Relaxed structures from a DFT study of a free-standing (100) film of 6 cation layers cut from polar orthorhombic (Pca21) Hf0.5Zr0.5O2; polar axis c, Hf and Zr in alternate planes, 1×2 cell, bare, doped with 1 Si for Hf per 51 Å² cell

They can include metastable forms, forms that only their symmetry keeps from distorting, and reference structures, such as a clean host or a free molecule. Many lattices were held, and may come from another functional. Learned potentials proposed many of the starting structures, and made any amorphous part.

A film (11 Hf, 48 O, 1 Si and 12 Zr atoms), relaxed in r2SCAN+rVV10:
72
Lattice="5.0387 0 0 0 10.1229 0 0 0 29.3" pbc="T T F"
O 2.457 2.407 7.018
O 2.462 7.475 7.001
O 5.001 5.123 7.15
O 5 0.063 7.169
Zr 1.253 3.722 7.901
Zr 1.26 8.781 7.902
Hf 3.703 1.239 8.129
Hf 3.705 6.302 8.11
O 4.808 2.78 8.792
O 4.813 7.837 8.788
O 2.389 4.976 9.03
O 2.387 10.035 9.047
O 2.403 2.433 9.63
O 2.404 7.497 9.601
O 4.783 0.33 9.896
O 4.787 5.384 9.87
Zr 3.712 3.722 10.533
Zr 3.706 8.78 10.533
Hf 1.303 1.192 10.838
Hf 1.305 6.255 10.809
O 0.277 2.893 11.431
O 0.281 7.956 11.422
O 2.643 4.983 11.795
O 2.646 10.043 11.822
O 2.648 2.434 12.232
O 2.655 7.5 12.183
O 0.258 5.444 12.536
O 0.258 0.391 12.576
Zr 1.295 3.703 13.179
Zr 1.307 8.765 13.177
Hf 3.676 1.164 13.509
Hf 3.68 6.232 13.458
O 4.708 2.897 14.074
O 4.708 7.966 14.058
O 2.338 4.975 14.454
O 2.332 10.035 14.51
O 2.34 7.494 14.794
O 2.343 2.415 14.888
O 4.726 0.398 15.247
O 4.727 5.416 15.17
Zr 3.719 3.671 15.831
Zr 3.679 8.769 15.825
Hf 1.321 6.207 16.051
Hf 1.322 1.151 16.201
O 0.246 7.906 16.699
O 0.291 2.883 16.775
O 2.654 4.965 17.031
O 2.632 9.984 17.158
O 2.603 7.442 17.45
O 2.643 2.357 17.634
O 0.311 5.411 17.791
O 0.236 0.286 17.89
Zr 1.296 3.747 18.542
Zr 1.241 8.692 18.484
Hf 3.695 6.167 18.623
Hf 3.697 1.083 18.88
O 4.635 7.838 19.333
O 4.988 2.59 19.51
O 2.936 4.544 19.476
O 2.413 9.836 19.747
O 2.267 7.131 20.204
O 0.322 5.105 20.396
O 2.658 2.194 20.517
O 4.844 10.116 20.597
Zr 3.937 3.711 21.186
Si 1.325 6.147 21.246
Zr 3.741 8.522 21.19
Hf 1.35 0.962 21.405
O 0.235 7.217 21.901
O 2.46 5.208 21.976
O 0.143 2.448 22.154
O 2.498 9.703 22.299

A film (11 Hf, 48 O, 1 Si and 12 Zr atoms), relaxed in r2SCAN+rVV10:
72
Lattice="5.0387 0 0 0 10.1229 0 0 0 29.3" pbc="T T F"
O 2.798 2.387 6.99
O 2.808 7.459 6.993
O 0.29 0.007 7.096
O 0.296 5.076 7.079
Zr 1.587 3.708 7.867
Zr 1.591 8.768 7.877
Hf 4.049 1.203 8.071
Hf 4.058 6.266 8.066
O 0.157 2.695 8.768
O 0.17 7.751 8.787
O 2.754 4.943 8.979
O 2.747 10.005 9.002
O 2.795 2.386 9.61
O 2.803 7.449 9.616
O 0.139 0.217 9.785
O 0.147 5.269 9.763
Zr 4.106 3.672 10.525
Zr 4.105 8.737 10.541
Hf 1.659 1.118 10.744
Hf 1.651 6.182 10.733
O 0.621 2.738 11.408
O 0.609 7.791 11.428
O 2.944 4.925 11.724
O 2.941 9.984 11.756
O 3.046 2.391 12.196
O 3.034 7.461 12.203
O 0.468 0.133 12.428
O 0.472 5.199 12.399
Zr 1.667 3.637 13.122
Zr 1.668 8.703 13.14
Hf 4.023 1.077 13.447
Hf 4.036 6.146 13.417
O 0.383 2.424 14.077
O 0.37 7.509 14.101
O 2.555 5.061 14.382
O 2.531 10.117 14.434
O 2.839 2.51 14.81
O 2.84 7.585 14.849
O 4.974 5.201 15.11
O 4.939 0.146 15.182
Hf 1.388 1.425 15.783
Hf 1.355 6.518 15.776
Zr 3.668 3.967 16.056
Zr 3.653 9.022 16.147
O 0.125 2.684 16.69
O 0.098 7.727 16.772
O 2.141 5.049 16.987
O 2.149 0.007 17.099
O 2.553 2.511 17.512
O 2.495 7.58 17.552
O 4.493 4.859 17.817
O 4.535 9.903 17.942
Zr 1.012 3.647 18.405
Zr 0.986 8.635 18.563
Hf 3.332 1.106 18.807
Hf 3.258 6.106 18.77
O 4.954 2.249 19.354
O 1.573 5.271 19.473
O 4.729 7.333 19.455
O 1.864 0.047 19.735
O 2.296 2.735 20.31
O 2.065 7.604 20.371
O 4.058 4.982 20.515
O 4.303 0.192 20.653
Hf 0.671 1.529 21.196
Zr 0.602 6.244 21.154
Si 3.145 3.831 21.32
Zr 3.038 9.033 21.463
O 4.299 2.844 21.979
O 1.964 4.731 22.027
O 4.475 7.622 22.091
O 1.788 0.242 22.31

A film (11 Hf, 48 O, 1 Si and 12 Zr atoms), relaxed in r2SCAN+rVV10:
72
Lattice="5.0387 0 0 0 10.1229 0 0 0 29.3" pbc="T T F"
O 2.645 2.442 7.003
O 2.66 7.525 7.012
O 0.143 0.082 7.144
O 0.153 5.157 7.122
Zr 1.441 3.763 7.886
Zr 1.445 8.826 7.904
Hf 3.894 1.273 8.104
Hf 3.908 6.336 8.098
O 5.012 2.796 8.782
O 5.032 7.848 8.815
O 2.597 5.013 8.992
O 2.587 10.075 9.028
O 2.598 2.472 9.614
O 2.612 7.534 9.626
O 5.009 5.383 9.828
O 4.999 0.331 9.856
Zr 3.906 3.76 10.522
Zr 3.914 8.82 10.54
Hf 1.497 1.224 10.806
Hf 1.484 6.288 10.794
O 0.431 2.873 11.445
O 0.434 7.939 11.483
O 2.815 5.024 11.74
O 2.83 10.085 11.782
O 2.824 2.476 12.212
O 2.845 7.552 12.228
O 0.424 0.361 12.53
O 0.409 5.413 12.481
Zr 1.472 3.737 13.177
Zr 1.502 8.804 13.199
Hf 3.911 6.283 13.448
Hf 3.884 1.218 13.457
O 4.962 2.835 14.123
O 0.065 7.809 14.218
O 2.537 5.064 14.378
O 2.543 10.107 14.454
O 2.548 2.503 14.836
O 2.653 7.581 14.866
O 4.932 5.329 15.113
O 4.93 0.269 15.164
Zr 3.853 3.799 15.922
Hf 1.44 6.348 15.899
Hf 1.487 1.211 15.969
Zr 3.877 8.865 16.024
O 0.227 2.568 16.732
O 0.199 7.611 16.851
O 2.322 4.873 16.958
O 2.4 9.934 17.106
O 2.676 2.347 17.537
O 2.618 7.42 17.57
O 4.703 4.785 17.719
O 4.828 9.878 17.832
Zr 1.182 3.56 18.402
Zr 1.173 8.541 18.586
Hf 3.487 5.986 18.741
Hf 3.578 0.984 18.784
O 0.115 2.152 19.369
O 1.783 5.184 19.451
O 4.899 7.246 19.48
O 2.102 10.072 19.719
O 2.503 2.626 20.324
O 2.238 7.513 20.402
O 4.291 4.842 20.47
O 4.563 0.036 20.601
Hf 0.907 1.405 21.183
Zr 0.823 6.129 21.158
Si 3.374 3.713 21.31
Zr 3.279 8.905 21.455
O 4.53 2.724 21.972
O 2.211 4.642 22.014
O 4.682 7.485 22.109
O 2.034 0.123 22.297

A film (11 Hf, 48 O, 1 Si and 12 Zr atoms), relaxed in r2SCAN+rVV10:
72
Lattice="5.0387 0 0 0 10.1229 0 0 0 29.4" pbc="T T F"
O 4.853 0.942 6.996
O 4.853 6.005 6.984
O 2.334 3.263 7.206
O 2.337 8.332 7.2
Zr 1.098 4.763 7.863
Zr 1.101 9.824 7.87
Hf 3.648 2.094 8.149
Hf 3.65 7.157 8.139
O 4.892 3.544 8.734
O 4.895 8.602 8.737
O 2.534 5.632 9.05
O 2.532 0.57 9.063
O 0.033 0.922 9.626
O 0.034 5.985 9.61
O 2.732 8.013 9.949
O 2.733 2.948 9.961
Zr 3.969 4.498 10.515
Zr 3.966 9.556 10.524
Hf 1.46 1.709 10.886
Hf 1.456 6.778 10.871
O 0.226 3.246 11.4
O 0.226 8.312 11.402
O 2.532 0.185 11.845
O 2.526 5.249 11.828
O 5.03 5.658 12.237
O 5.035 0.594 12.264
O 2.329 7.637 12.645
O 2.331 2.569 12.667
Zr 1.072 4.119 13.182
Zr 1.074 9.175 13.2
Hf 3.59 1.306 13.585
Hf 3.585 6.369 13.561
O 4.837 2.847 14.087
O 4.823 7.917 14.077
O 2.511 4.852 14.519
O 2.513 9.914 14.547
O 0.016 0.205 14.947
O 0.001 5.266 14.897
O 2.712 7.25 15.315
O 2.746 2.162 15.366
Zr 4.01 3.696 15.876
Zr 3.966 8.779 15.877
Hf 1.453 5.979 16.209
Hf 1.48 0.895 16.282
O 0.267 2.463 16.813
O 0.202 7.519 16.77
O 2.559 4.495 17.14
O 2.543 9.494 17.215
O 0.054 4.87 17.601
O 0.025 9.945 17.679
O 2.378 1.754 18.037
O 2.294 6.842 17.98
Zr 1.179 3.327 18.596
Zr 1.079 8.363 18.581
Hf 3.619 5.612 18.817
Hf 3.655 0.57 19.003
O 4.686 7.216 19.448
O 4.94 2.082 19.568
O 2.885 3.939 19.602
O 2.464 9.24 19.849
O 0.333 4.575 20.402
O 4.978 9.498 20.498
O 2.463 6.452 20.617
O 2.742 1.534 20.771
Zr 3.94 3.086 21.3
Zr 3.819 7.891 21.302
Si 1.359 5.477 21.426
Hf 1.407 0.315 21.536
O 2.364 4.391 22.149
O 0.258 6.553 22.059
O 0.169 1.788 22.226
O 2.598 9.073 22.416

A film (11 Hf, 48 O, 1 Si and 12 Zr atoms), relaxed in r2SCAN+rVV10:
72
Lattice="5.0387 0 0 0 10.1229 0 0 0 29.3" pbc="T T F"
O 2.37 2.279 7.024
O 2.401 7.395 7.082
O 4.933 5.025 7.171
O 4.908 10.046 7.187
Zr 1.179 3.608 7.914
Zr 1.17 8.682 7.965
Hf 3.62 1.125 8.138
Hf 3.647 6.189 8.155
O 4.733 2.653 8.799
O 4.772 7.697 8.896
O 2.34 4.854 9.013
O 2.306 9.935 9.09
O 2.318 2.332 9.627
O 2.348 7.38 9.708
O 4.718 0.183 9.891
O 4.738 5.242 9.883
Zr 3.612 3.623 10.553
Zr 3.644 8.677 10.601
Hf 1.232 1.075 10.823
Hf 1.179 6.168 10.874
O 0.153 2.727 11.443
O 0.153 7.815 11.571
O 2.514 4.884 11.781
O 2.561 9.947 11.84
O 2.539 2.324 12.214
O 2.56 7.426 12.34
O 0.161 0.233 12.548
O 0.102 5.268 12.539
Zr 1.16 3.571 13.176
Zr 1.23 8.709 13.293
Hf 3.601 1.062 13.474
Hf 3.601 6.119 13.532
O 4.556 2.775 14.08
O 4.907 7.595 14.313
O 2.199 4.897 14.405
O 2.367 9.913 14.529
O 2.141 2.318 14.829
O 2.486 7.369 15.006
O 4.799 0.119 15.112
O 4.608 5.206 15.237
Zr 3.452 3.594 15.822
Hf 1.111 6.205 16.022
Zr 3.777 8.659 15.988
Hf 1.223 1.026 16.171
O 4.812 2.43 16.75
O 0.478 7.948 16.873
O 2.288 4.88 16.979
O 2.657 9.984 17.114
O 2.333 2.46 17.53
O 2.975 7.433 17.785
O 0.249 0.174 17.87
O 0.018 5.492 17.881
Hf 3.834 1.446 18.478
Zr 1.467 4.067 18.722
Si 3.981 6.463 18.688
Zr 1.463 8.847 18.718
O 0.02 2.752 19.384
O 3.007 5.407 19.535
O 4.939 7.523 19.529
O 2.8 0.129 19.637
O 2.617 2.723 20.21
O 0.408 9.964 20.45
O 0.57 4.951 20.497
O 2.434 7.858 20.494
Hf 1.65 1.19 21.212
Zr 4.126 3.767 21.197
Zr 4.034 8.837 21.305
Hf 1.599 6.331 21.427
O 0.255 2.412 22.064
O 2.939 5.079 22.22
O 2.89 0.095 22.276
O 0.162 7.491 22.252

A film (11 Hf, 48 O, 1 Si and 12 Zr atoms), relaxed in r2SCAN+rVV10:
72
Lattice="5.0387 0 0 0 10.1229 0 0 0 29.2" pbc="T T F"
O 2.464 2.477 7.022
O 2.457 7.529 7.022
O 4.997 0.111 7.147
O 4.993 5.171 7.154
Zr 1.253 3.783 7.911
Zr 1.25 8.842 7.908
Hf 3.71 1.295 8.115
Hf 3.706 6.354 8.121
O 4.829 2.814 8.816
O 4.822 7.877 8.811
O 2.392 5.035 9.034
O 2.399 10.094 9.018
O 2.414 2.491 9.635
O 2.403 7.558 9.636
O 4.808 0.35 9.855
O 4.799 5.415 9.863
Zr 3.713 3.781 10.548
Zr 3.704 8.849 10.543
Hf 1.288 1.252 10.817
Hf 1.287 6.313 10.819
O 0.246 2.911 11.474
O 0.222 7.96 11.476
O 2.627 5.054 11.789
O 2.627 10.116 11.771
O 2.648 2.521 12.238
O 2.612 7.566 12.24
O 0.223 0.377 12.515
O 0.22 5.461 12.528
Zr 1.311 3.788 13.201
Zr 1.257 8.8 13.211
Hf 3.689 1.222 13.451
Hf 3.671 6.303 13.48
O 4.868 2.807 14.169
O 4.705 7.966 14.167
O 2.33 10.12 14.388
O 2.374 5.036 14.467
O 2.461 2.489 14.89
O 2.306 7.534 14.906
O 4.784 5.385 15.11
O 4.694 0.331 15.163
Zr 3.823 3.752 15.89
Zr 3.657 8.826 15.927
Hf 1.288 1.203 15.959
Hf 1.295 6.201 16.141
O 0.282 2.728 16.824
O 5.033 7.672 16.926
O 2.053 9.738 16.882
O 2.5 4.8 17.056
O 2.668 2.104 17.616
O 2.452 7.386 17.589
O 0.061 5.075 17.66
O 4.634 0.059 17.77
Si 3.642 1.125 18.566
Zr 1.186 3.562 18.601
Hf 3.709 6.187 18.594
Zr 1.133 8.815 18.559
O 2.592 0.155 19.426
O 4.639 2.191 19.356
O 0.027 7.326 19.542
O 2.49 4.933 19.555
O 0.05 4.696 20.273
O 2.526 7.476 20.256
O 2.133 2.57 20.35
O 0.228 9.709 20.358
Hf 1.315 6.054 21.119
Hf 1.327 0.978 21.224
Zr 3.72 3.524 21.187
Zr 3.905 8.539 21.272
O 4.92 2.153 22.056
O 2.57 4.896 22.15
O 2.641 9.896 22.126
O 0.055 7.235 22.178

A film (11 Hf, 48 O, 1 Si and 12 Zr atoms), relaxed in r2SCAN+rVV10:
72
Lattice="5.0387 0 0 0 10.1229 0 0 0 29.1" pbc="T T F"
O 2.421 2.414 6.976
O 2.431 7.495 6.981
O 4.96 0.062 7.123
O 4.965 5.132 7.106
Zr 1.217 3.732 7.86
Zr 1.221 8.796 7.875
Hf 3.668 1.247 8.083
Hf 3.675 6.309 8.075
O 4.779 2.778 8.757
O 4.793 7.832 8.777
O 2.364 4.983 8.974
O 2.356 10.048 9.006
O 2.367 2.447 9.586
O 2.378 7.505 9.593
O 4.761 0.319 9.838
O 4.767 5.374 9.819
Zr 3.672 3.736 10.497
Zr 3.68 8.794 10.507
Hf 1.266 1.201 10.784
Hf 1.25 6.271 10.779
O 0.211 2.867 11.41
O 0.222 7.944 11.429
O 2.587 5.002 11.731
O 2.606 10.063 11.767
O 2.6 2.453 12.183
O 2.613 7.53 12.194
O 0.207 0.371 12.512
O 0.186 5.412 12.482
Zr 1.24 3.701 13.145
Zr 1.28 8.795 13.168
Hf 3.642 1.186 13.446
Hf 3.641 6.237 13.421
O 4.666 2.885 14.088
O 4.786 7.868 14.112
O 2.279 5.013 14.358
O 2.335 10.048 14.445
O 2.27 2.44 14.825
O 2.392 7.502 14.846
O 4.73 0.332 15.126
O 4.655 5.389 15.139
Zr 3.615 3.705 15.829
Zr 3.755 8.754 15.842
Hf 1.217 6.246 15.984
Hf 1.273 1.136 16.112
O 0.353 7.923 16.763
O 0.034 2.706 16.864
O 2.195 4.768 16.884
O 2.567 9.929 17.037
O 2.492 2.397 17.49
O 2.773 7.281 17.572
O 0.172 0.161 17.705
O 4.879 5.366 17.748
Hf 3.772 1.264 18.539
Zr 1.257 3.872 18.543
Si 3.78 6.337 18.531
Zr 1.279 8.755 18.572
O 4.72 7.441 19.34
O 2.78 5.319 19.393
O 2.576 0.018 19.539
O 0.049 2.448 19.485
O 2.554 2.597 20.167
O 0.363 4.805 20.327
O 2.225 7.766 20.317
O 0.139 9.914 20.283
Hf 1.389 1.157 21.09
Zr 3.969 3.663 21.18
Hf 1.41 6.206 21.223
Zr 3.799 8.751 21.166
O 5.001 7.374 22.043
O 2.641 0.004 22.124
O 0.105 2.355 22.106
O 2.738 4.999 22.099

A film (11 Hf, 48 O, 1 Si and 12 Zr atoms), relaxed in r2SCAN+rVV10:
72
Lattice="5.0387 0 0 0 10.1229 0 0 0 29.3" pbc="T T F"
O 4.839 0.458 7.042
O 4.814 5.483 7.023
O 2.312 7.868 7.135
O 2.316 2.809 7.192
Zr 1.044 4.233 7.91
Zr 1.072 9.302 7.896
Hf 3.585 6.678 8.113
Hf 3.601 1.614 8.155
O 4.86 3.015 8.846
O 4.855 8.076 8.768
O 2.466 0.134 9.036
O 2.425 5.212 9.048
O 4.991 0.423 9.683
O 4.94 5.477 9.663
O 2.574 7.63 9.83
O 2.582 2.545 9.914
Zr 3.863 9.073 10.545
Zr 3.866 3.996 10.584
Hf 1.363 6.361 10.8
Hf 1.359 1.29 10.903
O 0.088 7.811 11.457
O 0.057 2.733 11.575
O 2.423 4.88 11.807
O 2.513 9.981 11.795
O 5.037 0.118 12.329
O 4.95 5.193 12.299
O 2.344 7.317 12.452
O 2.371 2.295 12.601
Zr 1.013 8.662 13.248
Zr 1.036 3.72 13.27
Hf 3.597 0.999 13.529
Hf 3.495 6.023 13.493
O 4.647 7.541 14.153
O 0.022 2.307 14.343
O 2.302 9.798 14.397
O 2.411 4.635 14.528
O 4.925 4.922 14.964
O 2.255 7.198 14.997
O 4.8 9.91 15
O 2.752 1.988 15.262
Hf 1.17 0.892 15.946
Zr 3.564 8.47 15.894
Zr 3.911 3.422 16.064
Hf 1.256 5.896 16.179
O 4.868 7.253 16.841
O 0.567 2.577 16.887
O 2.286 9.696 16.973
O 2.64 4.696 17.117
O 4.973 0.103 17.738
O 0.138 4.857 17.72
O 2.393 7.277 17.659
O 3.089 2.237 17.901
Hf 3.869 6.158 18.569
Si 4.032 1.115 18.665
Zr 1.482 3.509 18.655
Zr 1.438 8.867 18.721
O 3.007 0.098 19.478
O 0.079 2.059 19.507
O 0.057 7.477 19.466
O 2.49 5.085 19.638
O 5.01 4.948 20.337
O 2.496 7.733 20.31
O 2.378 2.69 20.486
O 0.457 9.817 20.481
Hf 1.228 6.348 21.126
Hf 1.23 1.32 21.339
Zr 3.857 8.902 21.254
Zr 3.664 3.929 21.406
O 4.987 7.484 22.145
O 2.681 0.132 22.167
O 4.954 2.546 22.211
O 2.44 5.219 22.277

A film (11 Hf, 48 O, 1 Si and 12 Zr atoms), relaxed in r2SCAN+rVV10:
72
Lattice="5.0387 0 0 0 10.1229 0 0 0 29.2" pbc="T T F"
O 2.416 2.614 7.038
O 4.907 5.281 7.01
O 4.935 0.17 7.057
O 2.435 7.709 7.12
Zr 1.143 3.984 7.857
Hf 3.665 1.414 8.041
Zr 1.161 9.03 7.962
Hf 3.681 6.464 8.096
O 4.934 2.761 8.789
O 2.415 5.109 8.925
O 4.959 7.799 8.912
O 2.509 0.016 9.019
O 4.933 5.25 9.649
O 5.025 0.187 9.689
O 2.563 2.46 9.69
O 2.535 7.564 9.789
Zr 3.881 3.757 10.561
Zr 3.852 8.913 10.589
Hf 1.302 6.271 10.732
Hf 1.411 1.177 10.755
O 0.206 2.612 11.512
O 2.588 4.947 11.603
O 4.934 7.55 11.629
O 2.52 9.928 11.787
O 0.02 0.045 12.321
O 2.613 2.338 12.275
O 0.109 5.045 12.254
O 2.262 7.305 12.436
Zr 1.287 3.614 13.203
Hf 3.757 6.151 13.205
Zr 1.085 8.686 13.327
Hf 3.677 1.061 13.464
O 4.877 2.59 14.223
O 2.724 4.734 14.171
O 4.491 7.777 14.179
O 2.394 9.868 14.429
O 2.415 2.322 14.874
O 0.064 5.278 14.928
O 4.873 10.118 14.984
O 2.016 7.332 15.094
Zr 3.636 3.804 15.847
Si 1.047 6.236 15.874
Zr 3.611 8.643 15.922
Hf 1.186 1.128 15.959
O 2.005 5.151 16.674
O 4.945 2.419 16.824
O 0.017 7.19 16.772
O 2.57 0.073 16.988
O 2.491 2.658 17.45
O 4.52 4.749 17.606
O 2.74 7.769 17.649
O 0.045 10.035 17.614
Hf 3.804 1.388 18.404
Zr 1.158 3.89 18.423
Hf 3.859 6.391 18.587
Zr 1.434 8.979 18.666
O 2.323 5.267 19.331
O 0.261 7.497 19.447
O 0.196 2.386 19.458
O 2.774 0.071 19.584
O 2.709 2.582 20.145
O 4.982 5.053 20.199
O 2.737 7.613 20.323
O 0.329 9.967 20.386
Hf 1.483 1.282 21.134
Hf 1.369 6.299 21.051
Zr 3.934 3.718 21.242
Zr 3.952 8.889 21.301
O 2.571 4.985 22.016
O 0.225 2.5 22.123
O 0.158 7.522 22.11
O 2.746 0.123 22.19

A film (11 Hf, 48 O, 1 Si and 12 Zr atoms), relaxed in r2SCAN+rVV10:
72
Lattice="5.0387 0 0 0 10.1229 0 0 0 29.2" pbc="T T F"
O 4.835 0.622 6.983
O 4.823 5.694 6.98
O 2.325 2.983 7.126
O 2.318 8.052 7.14
Zr 1.066 4.43 7.838
Zr 1.065 9.489 7.864
Hf 3.61 1.799 8.094
Hf 3.6 6.857 8.103
O 4.88 3.203 8.75
O 4.865 8.266 8.766
O 2.471 0.312 9.011
O 2.443 5.382 8.984
O 4.996 0.608 9.619
O 4.964 5.67 9.623
O 2.631 2.711 9.848
O 2.597 7.789 9.866
Zr 3.907 4.169 10.525
Zr 3.876 9.264 10.511
Hf 1.397 1.459 10.82
Hf 1.359 6.529 10.812
O 0.152 2.942 11.47
O 0.045 7.975 11.477
O 2.494 5.071 11.715
O 2.456 10.076 11.784
O 4.992 0.333 12.255
O 0.004 5.352 12.274
O 2.388 2.385 12.492
O 2.262 7.437 12.561
Zr 1.116 3.835 13.225
Zr 0.998 8.927 13.201
Hf 3.583 6.207 13.429
Hf 3.568 1.129 13.538
O 4.864 2.628 14.243
O 2.778 4.567 14.247
O 4.693 7.736 14.185
O 2.431 9.756 14.459
O 4.918 10.097 14.918
O 0.209 5.19 14.987
O 2.516 2.156 15.089
O 2.436 6.991 15.198
Zr 3.73 3.632 15.921
Si 1.266 6.071 15.941
Hf 1.271 0.928 16.032
Zr 3.823 8.51 15.975
O 2.101 4.932 16.806
O 0.361 7.184 16.772
O 5.03 2.23 16.904
O 2.617 9.94 17.027
O 2.588 2.42 17.608
O 4.625 4.609 17.638
O 0.068 9.775 17.558
O 2.969 7.555 17.734
Hf 3.838 1.082 18.504
Zr 1.178 3.617 18.478
Zr 1.434 8.632 18.588
Hf 3.858 6.089 18.745
O 0.261 2.097 19.506
O 2.4 4.891 19.482
O 0.384 7.13 19.476
O 2.723 9.86 19.589
O 2.791 2.203 20.274
O 5.02 4.74 20.306
O 0.261 9.682 20.311
O 2.833 7.24 20.413
Hf 1.467 0.944 21.143
Hf 1.406 5.987 21.15
Zr 3.94 3.414 21.345
Zr 3.964 8.601 21.345
O 2.59 4.676 22.147
O 0.233 2.155 22.175
O 0.216 7.27 22.156
O 2.705 9.893 22.22
